Relaxed surfaces of BeCd3Te4 (I-42m)

Miller indices refer to the conventional cell with roughly a = 6.3 Å, c = 12.5 Å. A slab's termination, or an adsorbate's site, needn't be the most stable one. Unless it was free, the lattice is the bulk crystal's, which may come from another functional.

A (102) slab (5 Be, 15 Cd and 20 Te atoms), relaxed in r2SCAN+rVV10:
40
Lattice="6.3216 0 0 0 17.7882 0 0 0 23.6886" pbc="T T F"
Te 1.566 4.495 7.012
Te 1.635 9.199 7.225
Te 1.747 13.092 7.227
Te 1.265 17.749 7.441
Cd 2.793 6.797 7.911
Cd 2.812 2.205 7.964
Be 2.808 11.115 8.008
Cd 2.809 15.525 7.975
Cd 0.219 4.464 9.475
Te 4.678 11.137 9.478
Cd 0.15 13.33 9.526
Te 5.049 2.045 9.615
Cd 0.132 8.907 9.597
Te 5.007 15.746 9.635
Be 0.099 17.773 9.573
Te 4.754 6.643 9.849
Te 1.491 0.007 11.644
Cd 3.268 2.204 11.787
Te 1.847 4.641 11.806
Be 3.311 6.648 11.844
Cd 3.237 15.542 11.844
Te 1.847 8.654 11.883
Cd 3.268 11.091 11.902
Te 1.491 13.288 12.045
Te 4.754 6.652 13.839
Cd 0.132 4.389 14.091
Te 5.049 11.25 14.073
Be 0.099 13.31 14.116
Te 5.007 15.337 14.053
Te 4.678 2.158 14.211
Cd 0.219 8.831 14.214
Cd 0.15 17.753 14.163
Be 2.808 2.18 15.68
Cd 2.812 11.09 15.725
Cd 2.809 15.558 15.714
Cd 2.793 6.498 15.778
Te 1.265 13.334 16.248
Te 1.747 0.203 16.462
Te 1.635 4.096 16.463
Te 1.566 8.8 16.677

A (110) slab (3 Be, 9 Cd and 12 Te atoms), relaxed in r2SCAN+rVV10 with the first 8 atoms held:
24
Lattice="7.6892 0 0 -2.492 7.2742 0 0 0 25.7827" pbc="T T F"
Be 0 0 11.66
Te 0.002 2.466 11.66
Cd 2.599 3.637 11.66
Te 2.866 6.473 11.66
Te -1.327 6.442 13.667
Cd 3.845 0 13.895
Cd -1.246 3.637 13.895
Te 3.763 2.805 14.123
Te 0.214 2.903 6.989
Te 2.521 6.131 6.989
Cd 7.324 0.261 7.733
Be 2.268 3.873 7.762
Te 3.798 2.78 9.231
Cd -1.175 3.606 9.331
Cd 1.405 7.218 9.331
Te -1.27 6.401 9.73
Te 0.284 2.797 16.106
Te 2.643 6.099 16.106
Be 2.622 3.62 16.18
Cd -2.423 7.225 16.191
Cd 3.46 0.216 17.798
Cd 6.114 3.931 17.798
Te 3.6 2.921 18.289
Te -1.419 6.508 18.724

A (001) slab (2 Be, 6 Cd and 8 Te atoms), relaxed in r2SCAN+rVV10 with the first 6 atoms held:
16
Lattice="6.3216 0 0 0 6.3216 0 0 0 26.8928" pbc="T T F"
Te 4.58 1.741 12.015
Te 1.741 4.58 12.015
Cd 0 0 13.446
Be 3.161 3.161 13.446
Te 1.741 1.741 14.878
Te 4.58 4.58 14.878
Te 1.58 1.58 8.54
Te 4.742 4.742 8.54
Be 0 0 8.588
Cd 3.161 0 10.314
Cd 0 3.161 10.314
Cd 3.161 0 16.586
Cd 0 3.161 16.586
Te 5.023 1.299 18.318
Te 1.299 5.023 18.318
Cd 3.161 3.161 18.372

A (103) slab (6 Be, 18 Cd and 24 Te atoms), relaxed in r2SCAN+rVV10 with the first 20 atoms held:
48
Lattice="11.7919 0 0 3.389 12.1805 0 0 0 24.8243" pbc="T T F"
Te 3.251 4.184 10.671
Te 4.946 10.274 10.671
Cd 4.944 1.905 10.907
Cd 6.639 7.995 10.907
Te 7.571 2.982 11.143
Te 9.265 9.072 11.143
Cd 9.146 0.736 11.778
Cd 10.84 6.826 11.778
Te 11.827 1.464 12.235
Te 13.521 7.554 12.235
Be 3.25 5.657 12.648
Be 4.944 11.748 12.648
Te 3.837 0.406 13.061
Te 5.531 6.496 13.061
Cd 7.451 4.489 13.518
Cd 9.146 10.579 13.518
Te 9.96 5.598 14.153
Te 11.654 11.688 14.153
Cd 11.653 3.32 14.389
Cd 13.347 9.41 14.389
Te 8.069 3.022 7.014
Te 0.825 1.591 7.52
Te 2.636 7.728 7.514
Cd 9.859 1.255 7.93
Cd 12.373 6.317 8.403
Te 5.255 0.289 8.576
Te 7.007 6.423 8.599
Cd 4.359 5.918 8.794
Cd 5.939 12.04 8.78
Be 7.994 4.22 9
Te 12.306 11.19 9.516
Te 10.505 4.957 9.707
Be 9.932 10.867 9.708
Cd 12.543 2.949 9.956
Cd 14.235 9.165 9.984
Te 2.661 4.124 14.521
Cd 6.108 8.617 14.742
Te 4.134 10.553 14.66
Be 8.569 1.454 15.547
Be 10.138 7.54 15.533
Cd 4.405 1.651 15.609
Te 6.837 3.009 15.823
Cd 13.403 6.081 15.926
Te 8.494 9.174 15.908
Cd 1.001 0.476 16.616
Te 10.554 2.099 16.664
Te 12.114 8.234 16.721
Te 3.318 0.727 17.891

A (001) slab (2 Be, 6 Cd and 8 Te atoms), relaxed in r2SCAN+rVV10:
16
Lattice="6.3216 0 0 0 6.3216 0 0 0 26.8928" pbc="T T F"
Cd 0 3.161 8.618
Te 4.655 1.145 8.814
Te 1.666 5.177 8.814
Be 0 0 10.306
Cd 3.161 3.161 10.292
Te 1.366 1.477 11.761
Te 4.955 4.845 11.761
Cd 3.161 0 13.33
Cd 0 3.161 13.563
Te 4.527 1.684 15.132
Te 1.795 4.638 15.132
Cd 0 0 16.601
Be 3.161 3.161 16.587
Te 1.495 2.016 18.078
Te 4.827 4.305 18.078
Cd 3.161 0 18.275

A (103) slab (6 Be, 18 Cd and 24 Te atoms), relaxed in r2SCAN+rVV10:
48
Lattice="6.3216 0 0 0 22.7207 0 0 0 24.8243" pbc="T T F"
Te 1.311 17.195 7.022
Te 4.591 5.782 7.389
Cd 0.074 4.102 8.335
Te 1.674 21.643 8.27
Te 4.671 10.35 8.416
Cd 2.734 18.958 8.396
Cd 5.863 7.953 8.726
Te 4.89 14.104 9.042
Cd 0.289 16.306 9.366
Be 2.838 0.5 9.46
Be 5.926 12.057 9.54
Te 2.037 2.815 9.609
Cd 3.4 5.376 9.947
Te 4.717 18.496 10.306
Cd 0.067 20.716 10.379
Te 1.518 7.346 10.55
Cd 3.256 9.69 10.79
Te 4.762 0.395 10.854
Te 1.43 11.828 11.06
Cd 3.317 14.007 11.307
Cd 0.044 2.598 11.695
Te 1.763 16.298 11.881
Te 5 4.962 12.183
Be 3.296 18.191 12.247
Be 0.136 6.952 12.577
Te 1.839 20.18 12.641
Te 4.924 8.845 12.943
Cd 3.205 22.544 13.129
Cd 0.156 11.135 13.518
Te 4.591 13.315 13.765
Te 1.601 2.026 13.971
Cd 0.095 15.453 14.035
Te 4.679 17.797 14.274
Cd 3.227 4.427 14.445
Te 1.556 6.647 14.518
Cd 0.239 19.767 14.878
Te 5.198 22.328 15.215
Be 2.765 13.086 15.285
Be 5.999 1.921 15.364
Cd 3.45 8.836 15.459
Te 1.73 11.039 15.782
Cd 2.702 17.19 16.098
Cd 5.894 6.185 16.428
Te 1.51 14.793 16.409
Cd 3.235 21.041 16.489
Te 4.835 3.5 16.554
Te 1.43 19.361 17.435
Te 4.472 7.948 17.803

A (110) slab (5 Be, 15 Cd and 20 Te atoms), relaxed in r2SCAN+rVV10 with the first 16 atoms held:
40
Lattice="7.6892 0 0 -2.492 7.2742 0 0 0 34.7227" pbc="T T F"
Te -1.327 6.442 13.667
Cd 3.845 0 13.895
Cd -1.246 3.637 13.895
Te 3.763 2.805 14.123
Cd 0 0 16.13
Te 0.267 2.836 16.13
Be 2.599 3.637 16.13
Te 2.601 6.103 16.13
Te 3.763 2.805 18.138
Cd 3.845 0 18.365
Cd -1.246 3.637 18.365
Te -1.327 6.442 18.593
Be 0 0 20.6
Te 0.002 2.466 20.6
Cd 2.599 3.637 20.6
Te 2.866 6.473 20.6
Te 0.199 2.912 6.982
Te 2.507 6.142 6.982
Cd 7.303 0.276 7.747
Be 2.247 3.888 7.77
Te 3.767 2.802 9.253
Cd -1.209 3.629 9.305
Cd 1.372 7.242 9.305
Te -1.29 6.415 9.741
Te -0.021 2.479 11.63
Te 2.845 6.491 11.63
Be 7.681 0.006 11.695
Cd 2.574 3.655 11.703
Te -1.338 6.45 22.619
Cd 3.836 0.021 22.803
Cd 6.42 3.639 22.803
Te 3.736 2.824 23.073
Te 0.252 2.819 25.035
Te 2.612 6.122 25.035
Be 2.586 3.646 25.126
Cd -2.459 7.25 25.134
Cd 3.429 0.243 26.722
Cd 6.079 3.951 26.722
Te 3.568 2.944 27.23
Te -1.444 6.526 27.656

A (102) slab (8 Be, 24 Cd and 32 Te atoms), relaxed in r2SCAN+rVV10 with the first 18 atoms held:
64
Lattice="6.3216 0 0 0 17.7882 0 0 0 30.3588" pbc="T T F"
Te 1.419 13.297 12.052
Te 4.58 6.646 13.86
Te 4.902 11.279 14.049
Cd 0 4.401 14.068
Cd 0 8.848 14.068
Be 0 13.295 14.068
Te 4.902 15.311 14.087
Cd 0 17.742 14.068
Te 4.58 2.156 14.275
Te 1.419 13.293 16.084
Te 1.741 0.139 16.272
Be 3.161 2.154 16.291
Te 1.741 4.17 16.31
Cd 3.161 6.601 16.291
Cd 3.161 11.048 16.291
Cd 3.161 15.496 16.291
Te 1.419 8.804 16.499
Te 4.58 2.152 18.307
Te 1.46 4.485 7.025
Te 1.549 9.193 7.216
Te 1.647 13.099 7.243
Te 1.153 17.749 7.439
Cd 2.689 6.786 7.928
Cd 2.701 2.197 7.997
Be 2.708 11.117 8.01
Cd 2.703 15.533 8.007
Cd 0.09 4.45 9.469
Te 4.578 11.138 9.48
Cd 0.052 13.332 9.544
Cd 0.017 8.901 9.568
Be 6.31 17.773 9.567
Te 4.926 2.036 9.666
Te 4.903 15.744 9.67
Te 4.641 6.637 9.877
Te 1.405 0.007 11.622
Te 1.718 4.631 11.805
Cd 3.157 2.213 11.866
Be 3.165 6.633 11.861
Te 1.732 8.651 11.853
Cd 3.139 11.081 11.893
Cd 3.14 15.552 11.893
Cd 6.3 4.369 18.466
Te 4.893 6.799 18.506
Be 0.005 8.816 18.498
Cd 6.318 13.237 18.493
Cd 6.301 17.686 18.466
Te 4.879 10.818 18.554
Te 4.566 15.442 18.737
Te 1.48 8.813 20.482
Te 1.766 13.413 20.692
Te 1.742 17.494 20.689
Cd 3.212 2.118 20.815
Cd 3.178 6.549 20.791
Be 3.149 15.465 20.791
Te 1.417 4.311 20.879
Cd 3.25 11 20.89
Be 5.869 4.332 22.349
Cd 5.85 8.663 22.431
Cd 5.861 13.253 22.361
Cd 5.863 17.705 22.352
Te 4.313 15.489 22.919
Te 4.807 2.351 23.116
Te 4.71 6.257 23.143
Te 4.621 10.965 23.334
